Relaxed structures from a DFT study of interstitial H near the interface of amorphous SiO2 on amorphous InGaZnO4

They can include metastable forms and reference structures, such as a clean host or a free molecule. Learned potentials proposed many of the starting structures, and made any amorphous part.

A periodic cell (Ga20HIn20O150Si35Zn20, charge -1), relaxed in r2SCAN:
246
Lattice="11 0 0 0 11 0 0 0 26.3236" pbc="T T T"
O 7.641 10.038 0.135
Si 9.329 10.114 0.119
O 4.755 10.331 0.086
O 6.754 1.937 0.385
O 9.8 0.571 0.497
O 1.535 7.475 0.53
O 4.645 3.666 0.56
Zn 0.401 5.799 0.626
Ga 6.3 0.206 0.735
Zn 8.828 2.146 0.68
O 2.125 2.532 0.752
O 2.089 10.446 0.837
In 5.481 5.756 0.951
O 9.484 6.04 1.027
O 6.596 7.614 1.181
O 9.98 9.042 1.184
In 8.575 7.611 1.921
Ga 0.915 8.725 1.92
Zn 3.011 3.89 1.985
H 6.646 4.949 2.093
In 1.888 1.025 2.224
O 9.024 3.25 2.243
O 1.016 4.751 2.225
O 6.105 10.795 2.494
O 4.169 5.403 2.673
Zn 4.682 9.363 2.685
O 2.702 8.459 2.827
Ga 10.665 3.636 2.919
O 10.963 7.491 3.111
O 0.743 10.256 3.167
O 6.02 2.817 3.252
O 3.546 10.91 3.311
O 0.431 2.034 3.356
O 3.12 2.509 3.438
Zn 7.872 2.511 3.568
Ga 5.643 4.597 3.628
Zn 3.666 6.988 3.706
O 8.176 8.541 3.749
Zn 0.821 5.921 3.914
Zn 7.427 10.297 3.886
In 5.043 1.193 4.017
Ga 2.284 9.834 4.138
O 7.017 5.714 4.208
O 8.585 0.818 4.282
O 5.122 8.235 4.265
O 10.362 4.563 4.563
In 10.669 0.613 4.688
In 9.994 8.188 4.829
O 2.429 6.176 4.964
Zn 6.826 7.471 4.988
Ga 2.584 2.228 5.181
O 6.174 10.877 5.299
O 1.78 0.578 5.406
O 4.786 4.535 5.364
In 8.411 4.991 5.531
O 7.37 3.137 5.621
O 2.684 9.036 5.716
O 10.6 9.855 5.818
O 4.277 1.882 5.933
O 8.673 7.035 6.027
Zn 5.01 9.337 5.961
O 0.244 7.033 6.149
Ga 3.232 4.996 6.248
O 10.156 1.873 6.343
O 1.913 3.579 6.302
Zn 10.903 3.673 6.339
In 7.959 1.225 6.387
Ga 1.964 7.524 6.505
Ga 5.677 3.501 6.662
O 6.219 7.958 6.955
In 2.013 10.502 7.252
O 9.51 4.785 7.373
O 3.111 6.397 7.442
Ga 10.035 6.687 7.543
O 8.176 10.5 7.521
O 6.168 1.831 7.62
O 6.636 4.912 7.633
O 4.263 10.153 7.589
Ga 4.537 0.975 7.667
Zn 10.052 9.852 7.684
O 4.066 3.913 7.893
Ga 7.547 8.806 7.906
O 2.776 1.274 8.232
O 1.627 8.627 8.189
Zn 5.62 6.581 8.312
Zn 10.409 1.682 8.356
Ga 2.437 3.061 8.417
O 9.252 8.165 8.415
O 0.356 0.009 8.49
O 8.527 2.212 8.482
Ga 7.982 4.018 8.615
O 0.602 3.265 8.762
O 0.389 6.184 8.811
Ga 6.863 1.444 9.41
In 2.312 6.967 9.396
O 4.381 7.619 9.496
Ga 10.786 4.685 9.647
O 6.843 9.059 9.61
O 5.069 0.706 9.698
In 4.776 9.606 9.724
Zn 4.874 4.109 9.819
O 6.652 3.283 9.928
O 8.953 4.883 9.96
Zn 0.958 9.637 9.971
O 3.164 3.051 10.235
O 6.272 6.051 10.436
O 3.474 5.568 10.583
O 2.868 10.112 10.736
O 7.705 0.672 10.87
In 3.161 1.128 10.921
In 8.396 9.573 10.868
O 10.335 10.296 10.852
O 1.403 8.004 11.1
Ga 7.924 5.831 11.224
O 0.538 4.966 11.325
Ga 4.782 6.723 11.312
O 9.786 2.509 11.413
Zn 2.369 4.262 11.513
O 8.969 7.283 11.664
Ga 10.583 0.879 11.791
In 7.755 2.667 11.792
O 1.284 1.579 11.931
O 4.76 8.479 12.047
O 5.73 2.494 12.347
In 0.149 6.896 12.341
Zn 10.589 3.826 12.608
O 7.62 4.637 12.602
In 2.698 8.932 12.714
O 7.576 9.447 12.794
O 3.615 1.095 13.018
O 4.565 5.702 13.081
O 9.935 0.052 13.387
O 2.447 4.152 13.447
O 2.185 6.856 13.393
Si 5.113 1.516 13.519
Zn 8.515 7.886 13.546
Ga 5.759 9.184 13.513
O 5.935 0.112 13.647
Zn 7.915 0.205 13.596
O 10.25 5.489 13.65
O 10.41 8.385 13.688
O 1.373 10.162 13.765
In 1.904 1.999 13.949
In 5.951 4.198 13.882
Si 3.108 5.606 13.887
O 8.216 2.082 13.982
O 10.861 2.67 14.139
Si 10.832 9.885 14.132
O 6.643 7.745 14.393
O 4.076 9.213 14.503
O 5.095 2.506 14.772
Si 9.459 2.527 14.952
Si 9.748 5.433 15.184
O 8.643 6.628 15.402
O 9.072 4.005 15.513
O 6.342 5.281 15.525
O 3.393 5.627 15.483
Si 6.989 6.711 15.609
O 10.35 10.022 15.693
O 2.133 2.006 15.928
Si 4.045 9.679 16.071
O 9.7 1.537 16.204
O 0.007 5.659 16.156
O 5.37 10.579 16.286
O 2.733 10.504 16.506
O 7.887 10.739 16.51
Si 9.489 10.997 16.65
O 4.38 3.719 17.041
Si 3.565 5.091 17.004
O 6.631 7.382 17.034
Si 2.468 1.004 17.112
O 4.197 8.434 17.079
Si 6.498 0.166 17.259
O 6.305 1.768 17.409
O 2.07 4.915 17.632
Si 0.559 5.49 17.651
Si 4.951 2.519 17.93
Si 5.235 7.473 17.857
O 3.778 1.407 18.001
O 4.428 6.086 17.959
O 1.251 0.975 18.176
O 9.937 10.761 18.178
O 0.569 6.987 18.282
O 10.57 4.55 18.534
O 6.437 10.514 18.742
Si 10.927 0.723 19.034
O 10.067 2.068 19.304
O 5.708 8.041 19.306
O 5.329 3.114 19.396
O 2.6 8.073 19.627
Si 1.136 7.381 19.729
Si 10.323 3.573 19.804
Si 5.861 9.555 19.901
O 0.33 0.05 20.437
O 3.109 4.086 20.413
O 4.345 9.928 20.359
O 0.151 8.426 20.472
O 1.271 6.038 20.606
O 0.648 3.512 20.718
Si 4.686 3.871 20.654
O 9.088 4.087 20.743
O 5.299 5.357 20.89
Si 3.33 8.793 20.891
Si 1.757 4.593 21.113
O 6.753 9.654 21.235
Si 0.61 9.738 21.32
O 2.172 9.554 21.725
O 4.051 7.63 21.773
O 4.905 2.993 21.989
Si 5.032 6.387 22.113
Si 8.779 3.962 22.333
O 6.481 6.96 22.491
O 6.066 0.787 22.642
O 7.467 3.063 22.595
O 1.924 4.717 22.704
O 10.809 9.856 22.692
Si 6.741 10.323 22.735
Si 6.04 2.361 22.946
O 8.918 8.049 22.864
O 10.107 3.401 23.059
O 8.536 5.421 23.058
O 8.308 10.596 23.094
O 4.378 5.531 23.348
Si 7.869 6.9 23.279
Si 9.437 9.495 23.422
O 6.045 9.396 23.838
Si 2.918 5.062 23.919
O 5.612 2.597 24.485
Si 10.552 3.439 24.628
O 2.361 6.363 24.719
O 0.735 2.36 24.832
O 2.951 3.705 24.812
O 7.632 7.004 24.884
O 9.742 9.491 24.998
O 2.851 9.079 25.124
O 2.968 0.925 25.156
O 10.878 4.941 25.2
O 9.145 3.154 25.408
Si 2.236 2.377 25.462
In 8.651 5.242 25.68
Si 2.763 7.558 25.746
In 6.162 8.492 25.653
O 6.716 4.566 25.838
Si 3.149 10.482 25.932
Si 5.883 3.167 25.983
O 4.311 7.24 26.215

A periodic cell (Ga20HIn20O150Si35Zn20, charge -1), relaxed in r2SCAN:
246
Lattice="11 0 0 0 11 0 0 0 26.3236" pbc="T T T"
O 4.79 10.287 0.052
O 7.618 9.938 0.193
Si 9.313 10.012 0.192
O 6.755 1.881 0.407
O 9.742 0.497 0.522
Zn 0.504 5.788 0.505
O 1.604 7.489 0.49
Zn 8.881 2.133 0.643
O 4.676 3.744 0.563
Ga 6.304 0.15 0.743
O 2.191 2.507 0.71
O 9.642 6.159 0.743
O 2.128 10.446 0.775
In 5.426 5.773 0.946
O 6.674 7.414 1.174
O 9.977 8.97 1.261
Ga 0.965 8.739 1.871
Zn 2.963 3.904 1.98
In 8.631 7.376 2.04
In 1.911 1.011 2.191
O 9.031 3.309 2.173
O 1.05 4.742 2.16
O 6.053 10.824 2.508
O 4.25 5.412 2.664
Zn 4.654 9.413 2.721
O 2.831 8.507 2.772
Ga 10.695 3.622 2.855
O 0.78 10.288 3.092
O 5.976 2.874 3.181
O 0.262 7.58 3.184
O 0.413 2.002 3.263
O 3.509 10.975 3.349
H 9.137 6.279 3.423
O 3.104 2.585 3.46
Zn 7.841 2.563 3.475
O 8.118 8.632 3.731
Ga 5.463 4.519 3.815
Zn 3.666 7.027 3.758
Zn 0.833 5.891 3.897
Zn 7.428 10.358 3.879
In 5.026 1.235 4.032
O 6.853 5.675 4.004
Ga 2.257 9.823 4.116
O 8.551 0.916 4.216
O 5.12 8.27 4.306
O 10.454 4.465 4.541
In 10.629 0.611 4.63
In 9.944 8.126 4.72
Zn 6.831 7.471 4.906
O 2.441 6.141 4.955
Ga 2.525 2.225 5.183
In 8.468 5.035 5.23
O 6.187 10.956 5.306
O 1.701 0.588 5.402
O 4.704 4.528 5.48
O 7.325 3.24 5.595
O 2.605 9.026 5.697
O 10.501 9.83 5.703
O 4.202 1.855 5.923
O 8.577 7.001 5.94
Zn 5.051 9.368 5.977
O 0.171 7.001 6.11
In 7.917 1.283 6.343
O 10.099 1.839 6.324
O 1.848 3.556 6.33
Ga 3.13 4.984 6.325
Zn 10.836 3.643 6.376
Ga 1.871 7.531 6.499
Ga 5.678 3.576 6.756
O 6.199 7.991 6.974
In 1.986 10.509 7.237
O 9.41 4.792 7.275
O 2.993 6.408 7.461
Ga 9.952 6.658 7.495
O 8.144 10.566 7.522
O 6.122 1.885 7.597
Zn 10.018 9.851 7.572
O 4.233 10.178 7.562
Ga 4.493 1.007 7.656
O 6.55 4.962 7.726
O 3.989 3.912 7.924
Ga 7.52 8.867 7.893
O 1.573 8.641 8.178
O 2.732 1.265 8.253
Zn 10.342 1.656 8.348
O 9.214 8.174 8.329
Ga 2.371 3.045 8.446
Zn 5.658 6.654 8.384
O 0.298 10.994 8.449
O 8.483 2.254 8.461
Ga 7.978 4.072 8.565
O 0.533 3.258 8.767
O 0.325 6.187 8.784
Ga 6.837 1.49 9.388
In 2.262 6.978 9.398
O 4.334 7.65 9.504
O 6.821 9.091 9.607
O 5.047 0.733 9.671
Ga 10.762 4.698 9.66
In 4.746 9.635 9.704
Zn 4.835 4.123 9.816
O 6.621 3.316 9.929
O 8.928 4.911 9.94
Zn 0.908 9.651 9.945
O 3.116 3.059 10.255
O 6.265 6.126 10.45
O 3.46 5.583 10.588
O 2.839 10.13 10.729
O 7.675 0.714 10.852
In 3.133 1.139 10.938
In 8.363 9.64 10.861
O 10.313 10.334 10.856
O 1.372 8.022 11.094
Ga 7.912 5.859 11.22
O 0.523 4.986 11.329
Ga 4.755 6.751 11.318
O 9.766 2.532 11.426
Zn 2.355 4.286 11.533
O 8.965 7.303 11.665
Ga 10.569 0.906 11.81
In 7.73 2.698 11.778
O 1.266 1.603 11.959
O 4.74 8.507 12.055
In 0.125 6.917 12.343
O 5.715 2.52 12.362
Zn 10.572 3.843 12.619
O 7.605 4.663 12.596
In 2.681 8.949 12.706
O 7.557 9.486 12.789
O 3.598 1.116 13.034
O 4.554 5.727 13.086
O 9.919 0.071 13.4
O 2.173 6.877 13.399
Si 5.096 1.543 13.533
O 2.435 4.177 13.467
Zn 8.499 7.921 13.531
Ga 5.746 9.21 13.518
Zn 7.899 0.235 13.621
O 5.92 0.141 13.666
O 10.236 5.506 13.654
O 10.393 8.404 13.694
O 1.363 10.175 13.759
In 5.944 4.225 13.886
Si 3.1 5.633 13.899
In 1.896 2.029 13.976
O 8.204 2.112 13.997
Si 10.825 9.902 14.134
O 10.85 2.69 14.153
O 6.652 7.779 14.402
O 4.069 9.221 14.511
O 5.064 2.541 14.781
Si 9.448 2.549 14.968
Si 9.747 5.455 15.192
O 8.648 6.65 15.423
O 9.073 4.029 15.535
O 6.34 5.313 15.526
O 3.405 5.649 15.493
Si 6.996 6.74 15.617
O 10.364 10.041 15.7
O 2.089 2.011 15.964
O 0.024 5.681 16.145
Si 4.044 9.688 16.076
O 9.69 1.552 16.218
O 5.374 10.581 16.289
O 2.733 10.515 16.507
O 7.893 10.738 16.505
Si 9.493 0.008 16.653
Si 3.587 5.117 17.015
O 6.639 7.411 17.044
Si 2.463 1.003 17.133
O 4.399 3.745 17.072
O 4.199 8.453 17.096
Si 6.505 0.175 17.251
O 6.316 1.778 17.375
O 2.089 4.94 17.636
Si 0.573 5.501 17.639
Si 4.969 2.519 17.925
Si 5.248 7.503 17.873
O 3.789 1.415 17.994
O 4.444 6.113 17.974
O 1.276 0.936 18.234
O 9.938 10.753 18.178
O 0.559 6.989 18.294
O 10.591 4.53 18.497
O 6.442 10.549 18.747
Si 10.927 0.691 19.058
O 10.079 2.049 19.308
O 5.723 8.082 19.322
O 5.378 3.059 19.407
O 2.598 8.113 19.61
Si 1.163 7.367 19.73
Si 10.347 3.563 19.769
Si 5.863 9.602 19.914
O 3.13 3.942 20.405
O 4.34 9.96 20.362
O 0.168 8.36 20.532
O 0.277 10.995 20.467
O 1.386 6.003 20.553
O 0.663 3.502 20.692
Si 4.713 3.809 20.657
O 9.122 4.107 20.705
O 5.246 5.331 20.842
Si 3.333 8.813 20.883
Si 1.806 4.545 21.079
O 6.738 9.753 21.257
Si 0.603 9.696 21.359
O 4.063 7.637 21.744
O 2.177 9.556 21.735
O 4.975 2.975 22.017
Si 5.037 6.381 22.054
Si 8.838 3.93 22.29
O 6.524 6.921 22.343
O 7.546 3.003 22.527
O 1.978 4.695 22.669
O 10.826 9.795 22.75
Si 6.761 10.324 22.797
O 6.084 0.796 22.878
O 8.921 8.005 22.894
Si 6.117 2.396 23
O 10.166 3.352 22.998
O 8.561 5.373 23.05
O 8.339 10.566 23.13
Si 7.85 6.854 23.226
O 4.421 5.543 23.325
Si 9.444 9.445 23.472
O 6.099 9.31 23.84
Si 2.961 5.049 23.888
O 5.795 2.861 24.518
Si 10.625 3.371 24.564
O 2.403 6.35 24.689
O 0.795 2.275 24.782
O 3.002 3.687 24.777
O 7.513 6.87 24.811
O 3.067 0.92 25.112
O 0.008 4.852 25.106
O 2.89 9.081 25.051
O 9.712 9.403 25.054
O 9.203 3.112 25.344
Si 2.294 2.35 25.418
In 8.736 5.219 25.566
Si 2.803 7.572 25.688
In 6.218 8.421 25.673
Si 3.2 10.468 25.884
Si 5.981 3.197 26.094
O 4.348 7.252 26.165
O 6.923 4.522 26.309

A periodic cell (Ga20HIn20O150Si35Zn20, net moment 1 μB), relaxed in r2SCAN:
246
Lattice="11 0 0 0 11 0 0 0 26.3236" pbc="T T T"
O 6.853 4.545 0.011
O 4.74 10.305 0.02
Si 9.315 10.128 0.107
O 7.625 9.964 0.178
O 6.702 1.882 0.392
O 9.725 0.601 0.482
O 1.513 7.482 0.486
Zn 8.786 2.193 0.648
O 4.619 3.729 0.565
Zn 0.38 5.813 0.613
Ga 6.267 0.147 0.738
O 2.137 2.5 0.723
O 2.092 10.433 0.795
In 5.331 5.803 0.892
O 9.462 6.048 1.013
O 6.54 7.509 1.148
O 10.012 9.069 1.155
In 8.556 7.673 1.806
Ga 0.925 8.715 1.889
Zn 2.902 3.876 1.965
In 1.884 0.994 2.199
O 8.934 3.306 2.239
O 0.994 4.715 2.182
O 6.053 10.71 2.487
O 4.24 5.356 2.651
Zn 4.635 9.3 2.673
H 7.652 4.881 2.833
O 2.747 8.426 2.807
Ga 10.635 3.591 2.879
O 5.963 2.68 3.137
O 0.012 7.465 3.075
O 0.754 10.224 3.135
O 0.363 1.967 3.259
O 3.505 10.899 3.295
Zn 7.833 2.405 3.535
O 3.097 2.558 3.462
O 7.092 5.282 3.532
O 8.175 8.573 3.627
Ga 5.413 4.321 3.688
Zn 3.647 6.943 3.74
Zn 0.794 5.874 3.897
Zn 7.407 10.287 3.879
In 5.025 1.085 4.053
Ga 2.263 9.802 4.137
O 8.562 0.789 4.295
O 5.147 8.123 4.26
O 10.362 4.497 4.525
In 10.663 0.576 4.671
In 9.952 8.127 4.755
O 2.406 6.106 4.944
Zn 6.838 7.547 4.915
Ga 2.58 2.205 5.202
O 6.14 10.779 5.309
O 1.775 0.55 5.396
O 4.853 4.626 5.411
In 8.405 4.874 5.434
O 7.295 3.112 5.552
O 8.465 6.886 5.648
O 2.69 8.979 5.697
O 10.594 9.784 5.742
O 4.297 1.9 5.923
Zn 4.974 9.253 6.01
O 0.158 6.963 6.116
O 10.147 1.847 6.323
O 1.909 3.56 6.317
Ga 3.217 4.987 6.286
In 7.977 1.223 6.412
Zn 10.907 3.643 6.353
Ga 1.884 7.502 6.498
Ga 5.66 3.487 6.726
O 6.224 7.95 6.986
O 9.489 4.78 7.307
In 2.024 10.469 7.26
O 3.044 6.399 7.434
O 8.225 10.489 7.518
O 6.171 1.805 7.618
O 6.653 4.894 7.622
Ga 10.111 6.569 7.611
Zn 10.087 9.763 7.622
O 4.236 10.133 7.61
Ga 4.534 0.951 7.692
O 4.056 3.916 7.878
Ga 7.528 8.837 7.925
O 1.549 8.583 8.149
O 2.766 1.271 8.195
O 9.218 8.058 8.22
Zn 10.394 1.629 8.36
Ga 2.418 3.047 8.423
Zn 5.707 6.591 8.383
O 8.525 2.221 8.468
O 0.342 10.96 8.461
Ga 7.99 4.028 8.624
O 0.575 3.22 8.763
O 0.432 6.094 8.842
Ga 6.848 1.469 9.428
In 2.327 6.972 9.403
O 4.381 7.631 9.5
O 6.874 9.093 9.639
O 5.057 0.717 9.698
Ga 10.806 4.611 9.725
Zn 4.861 4.112 9.846
In 4.786 9.611 9.784
O 6.647 3.307 9.926
O 8.972 4.92 9.937
Zn 0.941 9.659 9.994
O 3.15 3.053 10.225
O 6.301 6.103 10.421
O 3.51 5.561 10.589
O 2.853 10.131 10.744
O 7.693 0.718 10.884
In 8.386 9.654 10.937
O 10.332 10.36 10.856
In 3.148 1.143 10.96
O 1.401 8.016 11.085
Ga 7.947 5.863 11.225
Ga 4.799 6.739 11.325
O 9.786 2.562 11.418
O 0.563 4.97 11.368
Zn 2.396 4.271 11.538
O 8.981 7.32 11.667
Ga 10.586 0.931 11.819
In 7.752 2.686 11.826
O 1.285 1.634 11.959
O 4.779 8.518 12.038
O 5.718 2.533 12.351
In 0.154 6.923 12.35
Zn 10.586 3.857 12.65
O 7.616 4.668 12.594
In 2.702 8.953 12.727
O 7.594 9.49 12.857
O 3.612 1.124 13.043
O 4.582 5.744 13.087
O 9.932 0.089 13.399
O 2.196 6.884 13.394
Si 5.113 1.553 13.531
O 2.475 4.182 13.469
Ga 5.765 9.213 13.532
O 5.936 0.15 13.65
Zn 8.525 7.902 13.564
Zn 7.915 0.231 13.726
O 10.23 5.529 13.652
O 10.42 8.419 13.686
O 1.377 10.199 13.755
In 5.961 4.236 13.903
Si 3.126 5.643 13.901
In 1.912 2.039 13.985
O 8.221 2.126 14.013
Si 10.84 9.918 14.133
O 10.865 2.701 14.165
O 6.636 7.757 14.397
O 4.078 9.229 14.506
O 5.099 2.544 14.782
Si 9.465 2.57 14.985
Si 9.755 5.478 15.196
O 8.652 6.674 15.418
O 9.087 4.051 15.541
O 6.364 5.306 15.55
O 3.424 5.669 15.492
Si 6.995 6.745 15.626
O 10.363 10.055 15.694
O 2.118 2.043 15.964
O 0.037 5.708 16.133
Si 4.046 9.707 16.073
O 9.707 1.57 16.227
O 5.373 10.609 16.266
O 2.735 10.537 16.499
O 7.889 10.776 16.464
Si 9.494 0.024 16.648
Si 3.588 5.131 17.017
O 6.641 7.426 17.045
Si 2.467 1.025 17.132
O 4.393 3.755 17.066
O 4.207 8.476 17.096
Si 6.503 0.199 17.234
O 6.311 1.799 17.387
O 2.088 4.961 17.631
Si 0.574 5.526 17.633
Si 4.962 2.539 17.934
Si 5.248 7.517 17.874
O 3.786 1.429 18.007
O 4.446 6.127 17.973
O 1.255 0.965 18.202
O 9.92 10.771 18.177
O 0.557 7.012 18.283
O 10.581 4.561 18.484
O 6.447 10.547 18.717
Si 10.911 0.73 19.036
O 10.053 2.083 19.281
O 5.721 8.091 19.324
O 5.36 3.103 19.411
O 2.592 8.117 19.607
Si 1.144 7.395 19.723
Si 10.328 3.592 19.754
Si 5.854 9.619 19.892
O 4.331 9.979 20.333
O 0.279 0.054 20.447
O 3.114 4.024 20.392
O 0.154 8.415 20.496
O 1.328 6.039 20.575
O 0.646 3.519 20.675
Si 4.693 3.865 20.651
O 9.109 4.141 20.698
O 5.25 5.377 20.863
Si 3.321 8.841 20.868
Si 1.771 4.577 21.072
O 6.724 9.788 21.236
Si 0.599 9.746 21.321
O 2.167 9.598 21.711
O 4.037 7.674 21.755
O 4.933 3.028 22.015
Si 5.003 6.418 22.075
Si 8.806 3.991 22.28
O 6.469 6.976 22.423
O 7.514 3.064 22.521
O 1.932 4.688 22.668
O 10.808 9.849 22.703
O 6.054 0.85 22.841
Si 6.736 10.384 22.761
O 8.886 8.067 22.877
Si 6.085 2.448 22.981
O 10.13 3.436 23.021
O 8.526 5.433 23.034
O 8.312 10.635 23.092
Si 7.835 6.907 23.237
O 4.366 5.574 23.335
Si 9.422 9.515 23.412
O 6.066 9.383 23.814
Si 2.907 5.066 23.881
O 5.76 2.895 24.508
Si 10.541 3.446 24.594
O 2.311 6.366 24.662
O 0.719 2.366 24.821
O 2.948 3.718 24.797
O 7.543 6.942 24.845
O 2.801 9.097 25.048
O 9.715 9.502 24.991
O 2.97 0.934 25.111
O 10.864 4.942 25.189
Si 2.229 2.38 25.427
O 9.111 3.168 25.351
In 8.668 5.272 25.624
In 6.116 8.476 25.617
Si 2.701 7.579 25.664
Si 3.132 10.482 25.875
Si 5.924 3.203 26.087
O 4.253 7.271 26.136

A periodic cell (Ga20HIn20O150Si35Zn20, charge -1), relaxed in r2SCAN:
246
Lattice="11 0 0 0 11 0 0 0 26.3236" pbc="T T T"
O 7.604 9.995 0.128
Si 9.29 10.04 0.132
O 6.755 1.907 0.38
O 9.758 0.501 0.528
Zn 8.811 2.076 0.521
O 1.492 7.481 0.483
O 4.655 3.743 0.553
Zn 0.413 5.777 0.642
Ga 6.269 0.173 0.719
O 2.174 2.534 0.72
O 2.116 10.472 0.779
In 5.379 5.823 0.931
O 9.451 5.816 1.115
O 6.644 7.481 1.13
O 9.941 8.945 1.162
H 8.822 4.265 1.86
Ga 0.881 8.667 1.939
Zn 3.022 3.886 1.991
In 8.603 7.484 1.993
In 1.906 0.998 2.186
O 9.051 3.346 2.158
O 1.1 4.763 2.223
O 6.066 10.799 2.475
O 4.29 5.396 2.68
Zn 4.653 9.354 2.694
O 2.669 8.425 2.819
Ga 10.81 3.626 2.938
O 6 2.871 3.133
O 10.906 7.43 3.095
O 0.723 10.215 3.134
O 0.32 1.93 3.178
O 3.526 10.907 3.296
O 3.083 2.521 3.446
Zn 7.819 2.494 3.587
Zn 3.666 6.991 3.732
O 8.161 8.554 3.733
Ga 5.58 4.546 3.78
O 7.073 5.64 3.896
Zn 7.419 10.305 3.853
In 5.033 1.211 3.989
Zn 0.792 5.938 4.014
Ga 2.259 9.824 4.127
O 8.584 0.844 4.204
O 5.136 8.213 4.237
O 10.38 4.504 4.534
In 10.656 0.592 4.668
In 9.969 8.199 4.833
Zn 6.841 7.416 4.893
O 2.451 6.153 4.972
Ga 2.589 2.225 5.213
O 6.176 10.907 5.265
O 1.762 0.583 5.37
O 4.797 4.583 5.448
In 8.396 4.947 5.447
O 7.311 3.123 5.568
O 2.689 9.03 5.697
O 10.649 9.838 5.816
O 4.292 1.905 5.924
O 8.633 6.964 5.923
Zn 5.038 9.343 5.944
O 0.249 6.991 6.11
O 10.127 1.836 6.324
O 1.881 3.584 6.285
Ga 3.192 4.978 6.3
In 7.935 1.198 6.38
Zn 10.883 3.633 6.39
Ga 1.966 7.534 6.518
Ga 5.645 3.475 6.732
O 6.203 7.934 6.889
In 1.99 10.492 7.235
O 9.475 4.758 7.33
O 3.205 6.44 7.436
Ga 10.037 6.623 7.515
O 8.166 10.441 7.467
O 6.154 1.805 7.625
O 6.593 4.895 7.639
O 4.256 10.136 7.579
Ga 4.521 0.953 7.687
Zn 10.037 9.814 7.676
O 4.02 3.921 7.917
Ga 7.522 8.75 7.894
Zn 5.375 6.581 8.106
O 2.756 1.272 8.197
O 1.617 8.598 8.166
O 9.24 8.099 8.342
Zn 10.38 1.644 8.366
O 8.507 2.201 8.46
Ga 2.429 3.043 8.497
O 0.34 10.976 8.489
Ga 7.962 4.021 8.615
O 0.58 3.231 8.774
O 0.417 6.12 8.761
Ga 6.85 1.439 9.418
In 2.292 6.968 9.418
O 4.374 7.61 9.511
O 6.846 9.048 9.6
O 5.05 0.699 9.702
Ga 10.779 4.664 9.662
In 4.776 9.596 9.733
O 6.657 3.266 9.937
Zn 4.905 4.173 9.877
O 8.945 4.892 9.948
Zn 0.954 9.662 9.991
O 3.186 3.045 10.277
O 6.223 5.949 10.527
O 3.433 5.584 10.616
O 2.861 10.114 10.754
O 7.686 0.667 10.877
In 8.381 9.585 10.873
O 10.325 10.31 10.867
In 3.184 1.124 10.985
O 1.375 8.013 11.098
Ga 7.907 5.81 11.242
O 0.524 4.965 11.335
Ga 4.769 6.728 11.327
O 9.776 2.504 11.423
Zn 2.355 4.258 11.541
O 8.95 7.271 11.671
Ga 10.589 0.886 11.813
In 7.742 2.65 11.809
O 1.289 1.59 11.96
O 4.759 8.488 12.058
In 0.132 6.9 12.345
O 5.715 2.501 12.367
Zn 10.549 3.835 12.616
O 7.657 4.612 12.638
In 2.693 8.927 12.722
O 7.571 9.457 12.804
O 3.611 1.103 13.081
O 4.559 5.71 13.11
O 9.939 0.058 13.409
O 2.176 6.864 13.405
O 2.441 4.165 13.48
Zn 8.504 7.888 13.543
Ga 5.76 9.193 13.523
Zn 7.92 0.203 13.63
Si 5.117 1.53 13.557
O 5.939 0.125 13.667
O 10.239 5.496 13.657
O 10.396 8.386 13.695
O 1.373 10.15 13.777
In 5.961 4.219 13.895
Si 3.104 5.621 13.909
In 1.897 2.031 13.98
O 8.215 2.082 14.016
O 10.855 2.685 14.149
Si 10.833 9.88 14.141
O 6.654 7.763 14.421
O 4.082 9.212 14.518
O 5.113 2.528 14.803
Si 9.461 2.535 14.974
Si 9.755 5.442 15.194
O 8.653 6.634 15.433
O 9.087 4.014 15.546
O 6.343 5.301 15.548
O 3.394 5.658 15.506
Si 7.002 6.726 15.633
O 10.358 10.016 15.706
O 2.113 2.024 15.965
O 0.039 5.679 16.135
Si 4.054 9.696 16.077
O 9.72 1.541 16.223
O 5.372 10.609 16.279
O 2.741 10.519 16.512
O 7.895 10.753 16.498
Si 9.499 -0.001 16.651
Si 3.585 5.128 17.024
Si 2.475 1.011 17.131
O 4.39 3.751 17.074
O 6.656 7.401 17.062
O 4.224 8.47 17.106
Si 6.508 0.194 17.241
O 6.322 1.796 17.392
Si 0.575 5.517 17.633
O 2.091 4.959 17.658
Si 4.968 2.532 17.928
Si 5.261 7.506 17.88
O 3.795 1.421 18.003
O 4.447 6.121 17.982
O 1.276 0.951 18.218
O 9.939 10.755 18.181
O 0.546 7.007 18.282
O 10.586 4.552 18.488
O 6.444 10.552 18.729
Si 10.926 0.714 19.038
O 10.074 2.071 19.285
O 5.729 8.087 19.332
O 5.365 3.091 19.409
O 2.584 8.127 19.595
Si 1.142 7.394 19.718
Si 10.343 3.581 19.754
Si 5.859 9.617 19.898
O 4.333 9.975 20.337
O 3.125 4.015 20.41
O 0.284 0.043 20.456
O 0.155 8.406 20.506
O 1.342 6.039 20.566
O 0.657 3.523 20.683
Si 4.706 3.855 20.651
O 9.115 4.124 20.686
O 5.266 5.367 20.85
Si 3.321 8.835 20.86
Si 1.783 4.582 21.079
O 6.732 9.792 21.238
Si 0.603 9.737 21.332
O 4.038 7.66 21.732
O 2.173 9.587 21.714
O 4.96 3.02 22.013
Si 5.019 6.417 22.055
Si 8.819 3.985 22.269
O 6.485 6.985 22.38
O 7.542 3.042 22.52
O 1.945 4.717 22.673
O 10.822 9.848 22.719
O 8.905 8.067 22.834
Si 6.747 10.372 22.771
O 6.067 0.841 22.86
Si 6.107 2.44 22.985
O 10.152 3.456 23.012
O 8.529 5.435 22.995
O 8.325 10.626 23.101
Si 7.848 6.915 23.199
O 4.393 5.579 23.32
Si 9.432 9.501 23.419
O 6.083 9.355 23.807
Si 2.934 5.089 23.883
O 5.79 2.905 24.505
Si 10.578 3.481 24.581
O 2.353 6.386 24.67
O 0.752 2.405 24.817
O 2.984 3.735 24.784
O 7.572 6.952 24.805
O 9.708 9.45 24.998
O 2.987 0.957 25.085
O 2.808 9.107 25.057
O 10.881 4.989 25.162
O 9.16 3.187 25.349
Si 2.265 2.404 25.43
In 8.693 5.319 25.585
In 6.146 8.479 25.641
Si 2.714 7.596 25.694
Si 3.147 10.506 25.863
Si 5.961 3.229 26.083
O 4.263 7.3 26.187
O 6.901 4.557 26.32
O 4.758 10.34 26.309
